Relaxed structures from a DFT study of an adlayer of atomic C on Ir(211)

They can include metastable forms and reference structures, such as a clean host or a free molecule. Learned potentials proposed many of the starting structures, and made any amorphous part.

A slab (C19Ir72), relaxed in rev-vdW-DF2 with the first 36 atoms held:
91
Lattice="10.5678 0 0 -2.1136 10.3543 0 0 0 25" pbc="T T F"
Ir 9.511 0.863 6
Ir 7.397 2.589 6
Ir 5.284 4.314 6
Ir 3.17 6.04 6
Ir 1.057 7.766 6
Ir -1.057 9.492 6
Ir 3.523 0 6.788
Ir 1.409 1.726 6.788
Ir -0.705 3.451 6.788
Ir 7.75 5.177 6.788
Ir 5.636 6.903 6.788
Ir 3.523 8.629 6.788
Ir 5.988 0.863 7.575
Ir 3.875 2.589 7.575
Ir 1.761 4.314 7.575
Ir -0.352 6.04 7.575
Ir 8.102 7.766 7.575
Ir 5.988 9.492 7.575
Ir 0 0 8.363
Ir 8.454 1.726 8.363
Ir 6.341 3.451 8.363
Ir 4.227 5.177 8.363
Ir 2.114 6.903 8.363
Ir 0 8.629 8.363
Ir 2.466 0.863 9.151
Ir 0.352 2.589 9.151
Ir 8.806 4.314 9.151
Ir 6.693 6.04 9.151
Ir 4.579 7.766 9.151
Ir 2.466 9.492 9.151
Ir 7.045 0 9.938
Ir 4.932 1.726 9.938
Ir 2.818 3.451 9.938
Ir 0.705 5.177 9.938
Ir -1.409 6.903 9.938
Ir 7.045 8.629 9.938
Ir 9.496 0.869 10.7
Ir 7.411 2.581 10.699
Ir 5.289 4.302 10.708
Ir 3.173 6.041 10.68
Ir 1.043 7.761 10.701
Ir -1.061 9.488 10.693
Ir 3.477 8.605 11.436
Ir -0.697 3.465 11.46
Ir 7.748 5.144 11.509
Ir 5.611 6.858 11.452
Ir 1.378 10.323 11.477
Ir 1.461 1.76 11.551
Ir 5.931 0.76 12.233
Ir 1.732 4.296 12.207
Ir 5.874 9.361 12.246
Ir -0.409 5.979 12.302
Ir 8.018 7.668 12.289
Ir 3.905 2.61 12.351
Ir 0.036 0.13 13.139
Ir 6.403 3.477 13.093
Ir 4.333 5.294 13.136
Ir 2.171 7.053 13.198
Ir 8.719 2.089 13.345
Ir 0.053 8.761 13.347
C 1.379 1.593 13.527
C 8.674 0.102 13.671
C 6.75 1.621 13.794
C 2.388 5.14 13.833
C 8.691 8.68 13.848
C 0.268 6.834 13.959
C 4.294 2.966 14.303
Ir 6.895 5.874 14.271
C 3.192 8.279 14.277
C 1.127 10.099 14.279
Ir 5.055 7.876 14.541
Ir 2.942 1.597 14.741
Ir 3.032 10.135 14.668
C 4.932 5.947 14.975
Ir 0.452 2.256 15.121
C 7.042 4.038 15.089
Ir 8.961 4.123 15.16
C 7.93 7.051 15.262
Ir 1.036 5.554 15.36
Ir 7.856 0.512 15.48
C 9.088 2.2 15.48
Ir 5.818 2.4 15.616
Ir 3.465 4.404 15.591
Ir 7.864 9.094 15.667
C 1.579 3.624 15.817
Ir -0.824 7.307 15.912
C 5.856 8.919 15.894
C 5.95 0.534 16.265
C -0.728 5.387 16.309
C 4.684 3.49 16.646
C -1.553 8.707 17.09

A slab (C19Ir72), relaxed in rev-vdW-DF2 with the first 36 atoms held:
91
Lattice="10.5678 0 0 -2.1136 10.3543 0 0 0 25" pbc="T T F"
Ir 9.511 0.863 6
Ir 7.397 2.589 6
Ir 5.284 4.314 6
Ir 3.17 6.04 6
Ir 1.057 7.766 6
Ir -1.057 9.492 6
Ir 3.523 0 6.788
Ir 1.409 1.726 6.788
Ir -0.705 3.451 6.788
Ir 7.75 5.177 6.788
Ir 5.636 6.903 6.788
Ir 3.523 8.629 6.788
Ir 5.988 0.863 7.575
Ir 3.875 2.589 7.575
Ir 1.761 4.314 7.575
Ir -0.352 6.04 7.575
Ir 8.102 7.766 7.575
Ir 5.988 9.492 7.575
Ir 0 0 8.363
Ir 8.454 1.726 8.363
Ir 6.341 3.451 8.363
Ir 4.227 5.177 8.363
Ir 2.114 6.903 8.363
Ir 0 8.629 8.363
Ir 2.466 0.863 9.151
Ir 0.352 2.589 9.151
Ir 8.806 4.314 9.151
Ir 6.693 6.04 9.151
Ir 4.579 7.766 9.151
Ir 2.466 9.492 9.151
Ir 7.045 0 9.938
Ir 4.932 1.726 9.938
Ir 2.818 3.451 9.938
Ir 0.705 5.177 9.938
Ir -1.409 6.903 9.938
Ir 7.045 8.629 9.938
Ir 9.502 0.858 10.675
Ir 7.398 2.588 10.692
Ir 5.277 4.316 10.685
Ir 3.154 6.024 10.704
Ir 1.043 7.752 10.702
Ir -1.066 9.469 10.687
Ir 5.625 6.904 11.409
Ir 3.497 8.615 11.423
Ir 1.451 1.725 11.48
Ir 9.845 3.427 11.464
Ir 7.73 5.154 11.451
Ir 1.4 10.312 11.453
Ir 5.928 0.779 12.272
Ir 3.856 2.562 12.257
Ir 1.684 4.261 12.315
Ir -0.447 5.938 12.304
Ir 8 7.63 12.342
Ir 5.896 9.368 12.348
Ir 0.065 0.121 13.11
Ir 8.553 1.808 13.145
Ir 6.424 3.591 13.129
Ir 2.215 7.117 13.195
Ir 4.474 5.562 13.258
Ir 0.092 8.837 13.304
C 1.459 1.473 13.473
C 4.51 3.587 13.812
C 2.524 5.225 13.809
C 6.612 1.638 13.922
C 0.315 6.917 13.859
C 8.718 8.646 13.862
C 6.673 10.21 13.946
C 1.124 10.15 14.331
Ir 8.838 4.274 14.416
C 3.118 8.298 14.405
Ir 0.474 2.753 14.584
Ir 3.024 1.671 14.68
Ir 6.842 6.113 14.722
Ir 4.973 8.075 14.743
Ir 3.037 10.198 14.71
C 9.145 2.399 15.093
C 6.952 4.177 15.132
C 4.879 6.116 15.194
Ir 5.619 2.612 15.541
Ir 3.5 4.361 15.501
C -0.739 5.425 15.452
Ir 1.223 5.859 15.528
Ir 7.598 9.133 15.488
Ir 7.726 0.81 15.552
Ir -0.825 7.448 15.61
C 1.508 3.887 15.724
C 7.739 7.224 15.96
C 5.696 9.2 16.095
C 5.865 0.736 16.3
C 3.763 2.59 16.325
C 0.575 7.286 16.828

A slab (C19Ir72), relaxed in rev-vdW-DF2 with the first 36 atoms held:
91
Lattice="10.5678 0 0 -2.1136 10.3543 0 0 0 25" pbc="T T F"
Ir 9.511 0.863 6
Ir 7.397 2.589 6
Ir 5.284 4.314 6
Ir 3.17 6.04 6
Ir 1.057 7.766 6
Ir -1.057 9.492 6
Ir 3.523 0 6.788
Ir 1.409 1.726 6.788
Ir -0.705 3.451 6.788
Ir 7.75 5.177 6.788
Ir 5.636 6.903 6.788
Ir 3.523 8.629 6.788
Ir 5.988 0.863 7.575
Ir 3.875 2.589 7.575
Ir 1.761 4.314 7.575
Ir -0.352 6.04 7.575
Ir 8.102 7.766 7.575
Ir 5.988 9.492 7.575
Ir 0 0 8.363
Ir 8.454 1.726 8.363
Ir 6.341 3.451 8.363
Ir 4.227 5.177 8.363
Ir 2.114 6.903 8.363
Ir 0 8.629 8.363
Ir 2.466 0.863 9.151
Ir 0.352 2.589 9.151
Ir 8.806 4.314 9.151
Ir 6.693 6.04 9.151
Ir 4.579 7.766 9.151
Ir 2.466 9.492 9.151
Ir 7.045 0 9.938
Ir 4.932 1.726 9.938
Ir 2.818 3.451 9.938
Ir 0.705 5.177 9.938
Ir -1.409 6.903 9.938
Ir 7.045 8.629 9.938
Ir 9.494 0.868 10.701
Ir 7.415 2.577 10.699
Ir 5.296 4.307 10.677
Ir 3.174 6.04 10.68
Ir 1.044 7.756 10.708
Ir -1.063 9.483 10.695
Ir 5.612 6.86 11.447
Ir 3.473 8.601 11.448
Ir 1.429 1.766 11.535
Ir -0.698 3.472 11.466
Ir 7.753 5.158 11.504
Ir 1.37 10.306 11.478
Ir 1.749 4.313 12.222
Ir 5.945 0.767 12.259
Ir 3.852 2.535 12.272
Ir -0.398 5.995 12.288
Ir 8.015 7.665 12.291
Ir 5.88 9.368 12.259
Ir 0.039 0.151 13.137
Ir 6.435 3.482 13.062
Ir 4.344 5.324 13.182
Ir 2.175 7.01 13.246
Ir 8.774 2.159 13.405
Ir 0.049 8.734 13.406
C 1.386 1.613 13.524
C 8.68 0.156 13.644
C 6.804 1.653 13.806
C 8.672 8.698 13.842
C 4.53 3.39 13.922
C 2.359 5.084 13.905
C 0.25 6.783 13.979
Ir 6.93 5.835 14.306
C 3.235 8.16 14.37
C 1.022 10.056 14.432
Ir 5.097 7.836 14.558
Ir 2.957 10.028 14.568
Ir 3.043 1.589 14.697
C 4.987 5.929 15.046
Ir 0.518 2.258 15.153
C 7.001 4.059 15.294
Ir 8.915 4.106 15.295
C 7.942 7.045 15.273
Ir 7.805 0.579 15.445
C 9.15 2.196 15.531
Ir 5.651 2.499 15.502
Ir 1.091 5.565 15.454
Ir 3.492 4.237 15.553
Ir 7.853 9.095 15.661
C 1.537 3.669 15.894
Ir -0.813 7.31 15.918
C 5.85 8.978 15.866
C 5.883 0.522 16.056
C 3.828 2.457 16.327
C -0.703 5.399 16.381
C -1.566 8.696 17.093
